Relaxed surfaces of SnCa4Se2S3 (R-3m)

Miller indices refer to the conventional cell with roughly a = 4.1 Å, c = 50.2 Å. A slab's termination, or an adsorbate's site, needn't be the most stable one. Unless it was free, the lattice is the bulk crystal's, which may come from another functional.

A (0001) slab (4 Ca, 3 S, 2 Se and 1 Sn atoms), relaxed in r2SCAN with the first 4 atoms held:
10
Lattice="4.0996 0 0 -2.0498 3.5503 0 0 0 30.1086" pbc="T T F"
S 0 0 12.733
Ca 0 2.367 14.357
S 2.05 1.183 15.981
Ca 0 0 17.605
Sn 0 0 7.477
Se 0 2.367 9.321
Ca 2.05 1.183 11.184
S 0 2.367 19.149
Ca 2.05 1.183 20.86
Se 0 0 22.642
